Computed properties of RbPN2 (Fd-3m)

The starting structure is a guess, made by putting other elements into another crystal's structure, and relaxing or resizing it with learned potentials.

The geometry is from HSE06 (VASP, 520 eV cutoff) under symmetry constraints. Single-point runs followed with RPA@r2SCAN (VASP). Values from r2SCAN (VASP) follow a separate relaxation.

Computing times, on virtual CPUs of a shared Intel Xeon server
Method | k-points | One run
HSE06 (VASP) | 4×4×4 | not given
r2SCAN (VASP) | 6×6×6 | not given
SCAN (VASP) | 6×6×6 | not given
TASK (GPAW) | 6×6×6 | 92 s on 2 CPUs
PBEsol0 (VASP) | 4×4×4 | not given
RPA@r2SCAN (VASP) | n/a | not given
HSE06+BSE (VASP) | 9×9×9 | not given
One run is the wall time to compute the 8-atom cell from scratch, at fixed geometry with those k-points, plus any analysis of its bands, orbitals and charges, which differs between methods. Semilocal runs correct the energies, forces and stresses of HSE06 (VASP) for a coarse k-mesh, and a single run's time leaves them out. The time of a method with +BSE in its name includes its semilocal bands and screening, but not the run whose gap it borrows. The RPA's time for a cell covers about twenty starts of its program, on the primitive cell and several k-meshes, which count as one run.

The formation energy's elemental references include orthorhombic P. The RPA's numerical error is about 5 meV per atom in a crystal with a clear gap and 15 in one without, or at times three times that, so it doesn't resolve smaller differences.

{"space_group": "Fd-3m (No. 227, origin choice 1)", "abc_angstrom": [7.461, 7.461, 7.461], "angles": [90, 90, 90], "sites": [["N", "16d", 0.125, 0.125, 0.625], ["P", "8b", 0, 0, 0.5], ["Rb", "8a", 0, 0, 0]]}

Property | Method and value
Band gap (eV) | HSE06 gives 4.40, r2SCAN gives 3.56
Formation energy (eV/atom) | HSE06 gives −0.575, r2SCAN gives −0.696, RPA@r2SCAN gives −0.516
Volume per atom (Å³) | HSE06 gives 12.98, r2SCAN gives 13.02
Harmonic-mean electron mass (m_e) | r2SCAN gives 0.435

In HSE06 the gap is nearly direct; the valence edge is mainly N p; the conduction edge is mainly P s. Excitons were added by the Bethe-Salpeter equation (HSE06+BSE, in VASP), on r2SCAN bands moved rigidly to the gap of HSE06. The equation's k-mesh and limited bands can put its refractive index 5% off, or 10% near the absorption edge. HSE06's gap is often 1 to 3 eV too narrow in a wide-gap crystal, and about 1 eV in a thin film, which puts the excitons too low by as much, and an index up to 15% too high. In HSE06+BSE, the mean refractive index at 589 nm is 2.09.

At 0 K, PBEsol in the program Quantum ESPRESSO finds it unstable, with imaginary vibration at the zone centre (down to 116i cm⁻¹).